Relaxed structures: P-4m2 InGaSb2(100) [zincblende (110)] on Pm-3m LaAlO3(110)

2 cells of InGaSb2(100) on 3 of LaAlO3(110), with [001] along [1-11]; the film is strained by +4.0% and +2.4% in the plane and −1.7% along its normal. The learned potential PET-MAD placed the film on the substrate, for up to three pairs of terminations. DFT then relaxed up to 6 Å on each side of the interface, with the rest of the substrate held and the rest of the film rigid, and the same atoms of each slab alone.

The interface (21 Al, 10 Ga, 10 In, 21 La, 63 O and 20 Sb atoms), relaxed in r2SCAN+rVV10:
145
Lattice="3.7748 5.3384 0 -7.5497 5.3384 0 0 0 53.76" pbc="T T F"
O -5.662 4.324 7.119
O -1.887 4.324 7.119
O 1.888 4.324 7.119
O 0.001 2.528 8.02
O -3.774 7.867 8.02
O 0.001 7.867 8.02
La -3.774 5.275 8.084
La 0.001 5.275 8.084
La -3.774 10.614 8.084
Al -1.886 2.825 8.193
Al 1.889 2.824 8.193
Al -1.886 8.163 8.193
O -5.661 6.617 9.328
O -1.886 6.617 9.328
O 1.889 6.617 9.328
O -1.887 3.895 9.645
O 1.887 3.895 9.645
O -1.887 9.234 9.645
O 0 0.019 10.803
La -0.002 2.647 10.829
Al -5.661 5.342 10.803
Al -1.886 5.342 10.803
Al 1.888 5.342 10.803
O -3.774 5.357 10.803
O 0 5.357 10.803
La -3.777 7.986 10.829
La -0.002 7.985 10.829
O -1.887 1.38 12.097
O -5.662 6.718 12.097
O -1.887 6.718 12.097
O -5.66 4.064 12.211
O -1.885 4.064 12.211
O 1.889 4.064 12.211
La 0 0 13.479
O -3.775 2.669 13.479
Al -1.887 2.669 13.479
O 0 2.669 13.479
Al 1.887 2.669 13.479
La -3.775 5.338 13.479
La 0 5.338 13.479
O -3.775 8.008 13.479
Al -1.887 8.008 13.479
O -1.887 1.335 14.814
O -5.662 4.004 14.814
O -1.887 4.004 14.814
O 1.887 4.004 14.814
O -5.662 6.673 14.814
O -1.887 6.673 14.814
O 0 0 16.148
La -3.775 2.669 16.148
La 0 2.669 16.148
Al -5.662 5.338 16.148
O -3.775 5.338 16.148
Al -1.887 5.338 16.148
O 0 5.338 16.148
Al 1.887 5.338 16.148
La -3.775 8.008 16.148
O -1.887 1.335 17.483
O -5.662 4.004 17.483
O -1.887 4.004 17.483
O 1.887 4.004 17.483
O -5.662 6.673 17.483
O -1.887 6.673 17.483
La 0 0 18.817
O -3.775 2.669 18.817
Al -1.887 2.669 18.817
O 0 2.669 18.817
Al 1.887 2.669 18.817
La -3.775 5.338 18.817
La 0 5.338 18.817
O -3.775 8.008 18.817
Al -1.887 8.008 18.817
O -5.673 4.046 20.12
O 1.898 4.046 20.114
O -1.888 4.062 20.087
O -1.885 1.386 20.203
O -5.643 6.704 20.209
O -1.911 6.712 20.209
O -0.011 0.054 21.499
La -0.013 2.669 21.472
Al -5.662 5.324 21.511
O -3.774 5.314 21.543
Al -1.875 5.319 21.492
Al 1.873 5.346 21.483
O 0.007 5.355 21.464
La -3.76 7.974 21.475
La 0.002 7.995 21.52
O -1.817 3.88 22.666
O 1.911 3.949 22.727
O -1.998 9.259 22.733
O -5.652 6.576 22.976
O -1.867 6.575 22.954
O 1.858 6.595 22.963
O -3.8 2.738 24.038
O 0.037 2.529 24.14
Al 1.9 2.746 24.061
La 3.719 5.342 24.091
Al -1.898 8.084 24.142
Al -1.886 2.76 24.164
La -3.673 5.302 24.235
La -0.037 5.289 24.238
O -3.788 7.881 24.181
O -1.855 4.275 25.187
O 1.898 4.024 25.343
O -5.714 4.337 25.277
Ga -1.46 6.841 26.709
Sb 1.41 6.891 26.802
Ga 2.325 4.452 27.132
Sb -2.473 9.326 27.25
In -1.444 2.981 29.004
Sb -2.22 5.69 29.008
Sb 1.405 3.014 29.125
In -5.033 5.772 29.057
Sb -2.419 9.516 31.147
Ga 2.388 4.327 31.231
Sb 1.344 6.847 31.197
Ga -1.387 6.967 31.204
In -1.39 2.968 33.379
Sb 1.474 3.014 33.379
In -5.165 5.637 33.379
Sb -2.301 5.683 33.379
Ga 2.379 4.294 35.564
Sb 1.347 6.838 35.563
Ga -1.396 6.963 35.564
Sb -2.427 9.507 35.563
In -1.39 2.968 37.749
Sb 1.474 3.014 37.749
In -5.165 5.637 37.749
Sb -2.301 5.683 37.749
Ga 2.379 4.294 39.934
Sb 1.347 6.838 39.934
Ga -1.396 6.963 39.934
Sb -2.427 9.507 39.934
In -1.39 2.968 42.119
Sb 1.474 3.014 42.119
In -5.165 5.637 42.119
Sb -2.301 5.683 42.119
Ga 2.363 4.262 44.344
Sb 1.318 6.791 44.3
Ga -1.412 6.932 44.344
Sb -2.457 9.46 44.3
In -1.135 3.329 45.909
In -4.91 5.998 45.909
Sb 1.575 3.156 46.642
Sb -2.2 5.825 46.642

The strained slab of P-4m2 InGaSb2(100) [zincblende (110)] alone (10 Ga, 10 In and 20 Sb atoms), relaxed in r2SCAN+rVV10:
40
Lattice="3.7748 5.3384 0 -7.5497 5.3384 0 0 0 33.6" pbc="T T F"
Sb 1.405 6.934 6.745
Sb -2.371 9.602 6.747
Ga 2.622 4.652 7.585
Ga -1.152 7.32 7.585
In -1.43 2.922 9.096
In -5.205 5.591 9.097
Sb 1.432 2.966 9.258
Sb -2.343 5.635 9.258
Ga 2.364 4.284 11.423
Sb 1.339 6.839 11.364
Ga -1.411 6.954 11.423
Sb -2.437 9.508 11.364
In -1.415 2.949 13.585
Sb 1.449 2.996 13.584
In -5.189 5.619 13.585
Sb -2.326 5.665 13.584
Ga 2.354 4.276 15.77
Sb 1.322 6.819 15.769
Ga -1.421 6.945 15.77
Sb -2.452 9.488 15.769
In -1.415 2.949 17.955
Sb 1.449 2.996 17.954
In -5.189 5.619 17.955
Sb -2.326 5.665 17.954
Ga 2.354 4.276 20.14
Sb 1.322 6.819 20.139
Ga -1.421 6.945 20.14
Sb -2.452 9.488 20.139
In -1.415 2.949 22.325
Sb 1.449 2.996 22.325
In -5.189 5.619 22.325
Sb -2.326 5.665 22.325
Sb 1.293 6.773 24.506
Sb -2.482 9.442 24.506
Ga 2.338 4.244 24.55
Ga -1.436 6.913 24.55
In -1.16 3.311 26.115
In -4.935 5.98 26.115
Sb 1.55 3.137 26.848
Sb -2.224 5.807 26.848

The interface (21 Al, 10 Ga, 10 In, 21 La, 63 O and 20 Sb atoms), relaxed in r2SCAN+rVV10:
145
Lattice="3.7748 5.3384 0 -7.5497 5.3384 0 0 0 53.76" pbc="T T F"
O -5.662 4.324 7.014
O -1.887 4.324 7.014
O 1.888 4.324 7.014
O 0.001 2.528 7.914
O -3.774 7.867 7.914
O 0.001 7.867 7.914
La -3.774 5.275 7.979
La 0.001 5.275 7.979
La -3.774 10.614 7.979
Al -1.886 2.825 8.088
Al 1.889 2.824 8.088
Al -1.886 8.163 8.088
O -5.661 6.617 9.223
O -1.886 6.617 9.223
O 1.889 6.617 9.223
O -1.887 3.895 9.54
O 1.887 3.895 9.54
O -1.887 9.234 9.54
O 0 0.019 10.698
La -0.002 2.647 10.724
Al -5.661 5.342 10.698
Al -1.886 5.342 10.698
Al 1.888 5.342 10.698
O -3.774 5.357 10.698
O 0 5.357 10.698
La -3.777 7.986 10.724
La -0.002 7.985 10.724
O -1.887 1.38 11.992
O -5.662 6.718 11.992
O -1.887 6.718 11.992
O -5.66 4.064 12.106
O -1.885 4.064 12.106
O 1.889 4.064 12.106
La 0 0 13.374
O -3.775 2.669 13.374
Al -1.887 2.669 13.374
O 0 2.669 13.374
Al 1.887 2.669 13.374
La -3.775 5.338 13.374
La 0 5.338 13.374
O -3.775 8.008 13.374
Al -1.887 8.008 13.374
O -1.887 1.335 14.709
O -5.662 4.004 14.709
O -1.887 4.004 14.709
O 1.887 4.004 14.709
O -5.662 6.673 14.709
O -1.887 6.673 14.709
O 0 0 16.043
La -3.775 2.669 16.043
La 0 2.669 16.043
Al -5.662 5.338 16.043
O -3.775 5.338 16.043
Al -1.887 5.338 16.043
O 0 5.338 16.043
Al 1.887 5.338 16.043
La -3.775 8.008 16.043
O -1.887 1.335 17.378
O -5.662 4.004 17.378
O -1.887 4.004 17.378
O 1.887 4.004 17.378
O -5.662 6.673 17.378
O -1.887 6.673 17.378
La 0 0 18.712
O -3.775 2.669 18.712
Al -1.887 2.669 18.712
O 0 2.669 18.712
Al 1.887 2.669 18.712
La -3.775 5.338 18.712
La 0 5.338 18.712
O -3.775 8.008 18.712
Al -1.887 8.008 18.712
O -1.877 4.04 20.022
O -5.657 4.063 19.979
O 1.873 4.056 19.997
O -1.871 1.369 20.101
O -5.68 6.719 20.118
O -1.889 6.718 20.089
La 0.008 2.636 21.364
Al -5.656 5.318 21.397
Al 1.891 5.327 21.397
O -3.771 5.351 21.375
Al -1.899 5.351 21.382
O -0.008 5.404 21.392
La -3.778 7.997 21.409
La -0.014 8.011 21.363
O -3.773 10.655 21.419
O 1.775 3.901 22.581
O -1.838 9.212 22.557
O -1.842 3.966 22.651
O -1.92 6.604 22.826
O -5.655 6.565 22.893
O 1.921 6.573 22.873
Al -1.86 2.742 23.958
Al 1.862 2.795 24.018
La -0.044 5.353 24.002
O 0.059 7.878 24.005
O -3.826 8.052 23.953
Al -1.883 8.07 24.019
O -0.008 2.555 24.119
La -7.45 5.282 24.173
La -3.809 5.292 24.152
O -5.626 4.204 25.085
O 1.838 4.363 25.133
O -1.902 4.021 25.289
In -2.232 7.114 26.635
Sb -5.166 6.739 26.881
In 1.411 3.93 27.207
Sb -1.424 4.376 27.263
Ga -6.023 5.518 29.044
Sb 2.554 5.667 29.047
Sb -1.342 8.309 29.013
Ga -2.43 2.737 29.103
Sb -1.424 4.125 31.197
In 1.443 4.169 31.195
Sb -5.198 6.8 31.232
In -2.348 6.831 31.197
Ga -2.345 2.844 33.389
Ga -6.119 5.513 33.389
Sb 2.463 5.637 33.388
Sb -1.312 8.306 33.388
Sb -1.439 4.123 35.573
In 1.425 4.169 35.574
Sb -5.214 6.792 35.573
In -2.35 6.838 35.574
Ga -2.345 2.844 37.759
Ga -6.119 5.513 37.759
Sb 2.463 5.637 37.758
Sb -1.312 8.306 37.758
Sb -1.439 4.123 39.944
In 1.425 4.169 39.944
Sb -5.214 6.792 39.944
In -2.35 6.838 39.944
Ga -2.345 2.844 42.129
Ga -6.119 5.513 42.129
Sb 2.463 5.637 42.129
Sb -1.312 8.306 42.129
Sb -1.401 4.177 44.264
Sb -5.176 6.846 44.264
In 1.463 4.219 44.403
In -2.312 6.888 44.403
Ga -2.587 2.493 45.922
Ga -6.362 5.162 45.922
Sb 2.404 5.545 46.747
Sb -1.371 8.215 46.747

The strained slab of P-4m2 InGaSb2(100) [zincblende (110)] alone (10 Ga, 10 In and 20 Sb atoms), relaxed in r2SCAN+rVV10:
40
Lattice="3.7748 5.3384 0 -7.5497 5.3384 0 0 0 33.6" pbc="T T F"
Sb -1.555 3.979 6.766
Sb -5.329 6.648 6.766
In 1.166 3.823 7.48
In -2.609 6.492 7.479
Ga -2.321 2.895 9.076
Ga -6.096 5.564 9.076
Sb 2.486 5.689 9.084
Sb -1.289 8.358 9.084
Sb -1.447 4.133 11.3
In 1.424 4.19 11.282
Sb -5.222 6.802 11.3
In -2.35 6.859 11.282
Ga -2.351 2.859 13.479
Ga -6.126 5.528 13.479
Sb 2.456 5.653 13.478
Sb -1.319 8.322 13.478
Sb -1.446 4.139 15.663
In 1.418 4.185 15.663
Sb -5.221 6.808 15.663
In -2.357 6.854 15.663
Ga -2.351 2.859 17.849
Ga -6.126 5.528 17.849
Sb 2.456 5.653 17.848
Sb -1.319 8.322 17.848
Sb -1.446 4.139 20.033
In 1.418 4.185 20.033
Sb -5.221 6.808 20.033
In -2.357 6.854 20.033
Ga -2.351 2.859 22.219
Ga -6.126 5.528 22.219
Sb 2.456 5.653 22.218
Sb -1.319 8.322 22.218
Sb -1.408 4.193 24.354
Sb -5.183 6.862 24.354
In 1.456 4.234 24.492
In -2.319 6.904 24.492
Ga -2.593 2.508 26.011
Ga -6.368 5.177 26.011
Sb 2.397 5.561 26.836
Sb -1.378 8.23 26.836
